Relaxed structures: In0.3125Ga0.6875As/In0.5Al0.5As on InP(001)

Each layer is strained to the substrate's lattice, and an alloy is one quasirandom cell.

A superlattice of the two layers (Al12As48Ga15In21), relaxed in r2SCAN:
96
Lattice="8.3226 0 0 0 8.3226 0 0 0 34.6395" pbc="T T T"
In 0.014 4.2 0.732
In 0.016 8.28 0.72
In 4.148 8.29 0.73
Ga 4.154 4.205 0.77
As 6.16 4.256 2.185
As 2.165 4.18 2.259
As 6.247 8.229 2.254
As 2.08 8.312 2.33
Ga 6.23 6.227 3.635
Ga 2.097 2.097 3.658
In 6.232 2.098 3.66
Ga 2.097 6.231 3.667
As 4.183 6.241 5.022
As 8.305 6.226 5.002
As 0.095 2.088 5.104
As 4.07 2.08 5.125
Ga 0.001 4.189 6.411
Ga 4.162 4.192 6.413
Ga 0.002 8.287 6.414
Ga 4.161 8.289 6.416
As 2.082 4.262 7.73
As 6.229 0.002 7.804
As 6.242 4.159 7.783
As 2.093 8.22 7.752
In 2.099 2.093 9.185
Ga 6.227 2.096 9.183
Ga 2.095 6.227 9.165
Ga 6.229 6.228 9.167
As 0.014 6.242 10.48
As 8.224 2.075 10.593
As 4.147 6.164 10.552
As 4.26 2.171 10.667
In 0.008 4.197 12.094
Ga 4.164 4.205 12.059
In 0.009 8.282 12.105
In 4.16 8.292 12.095
As 6.132 4.278 13.511
As 2.198 4.158 13.568
As 6.242 8.209 13.641
As 2.089 0.012 13.695
Ga 2.129 2.119 15.021
In 6.21 2.119 14.987
Ga 2.121 6.211 14.981
Ga 6.202 6.204 15.013
As 0.006 6.124 16.297
As 0.086 2.19 16.403
As 4.154 6.238 16.419
As 4.09 2.081 16.522
Al 0.004 4.192 17.802
Al 4.158 4.19 17.811
Al 4.156 8.291 17.817
In 8.318 8.285 17.804
As 2.08 4.185 19.128
As 6.242 4.255 19.16
As 2.186 8.308 19.24
As 6.129 8.23 19.276
In 2.12 2.121 20.728
In 6.207 2.116 20.709
Al 6.208 6.207 20.682
In 2.117 6.209 20.763
As 8.196 6.238 22.11
As 8.319 2.078 22.227
As 4.296 6.126 22.228
As 4.169 2.187 22.345
Al 4.2 4.193 23.738
In 8.277 4.196 23.738
In 4.202 8.284 23.734
In 8.274 8.282 23.734
As 2.184 4.276 25.137
As 2.077 8.214 25.248
As 6.128 4.162 25.261
As 6.239 0 25.373
In 2.115 2.115 26.643
Al 2.111 6.211 26.638
Al 6.21 6.213 26.647
Al 6.209 2.111 26.651
As 8.32 6.131 27.939
As 8.212 2.184 28.049
As 4.162 6.241 28.046
As 4.276 2.078 28.156
Al 4.194 4.191 29.443
Al 8.283 4.192 29.441
Al 4.195 8.29 29.456
In 8.277 8.286 29.458
As 2.079 4.156 30.703
As 2.188 0.012 30.831
As 6.236 4.279 30.849
As 6.118 8.212 30.975
In 2.115 6.201 32.321
In 2.122 2.129 32.353
In 6.203 2.123 32.368
Al 6.201 6.202 32.388
As 8.247 6.236 33.739
As 0.009 2.082 33.862
As 4.227 6.126 33.873
As 4.155 2.201 33.995
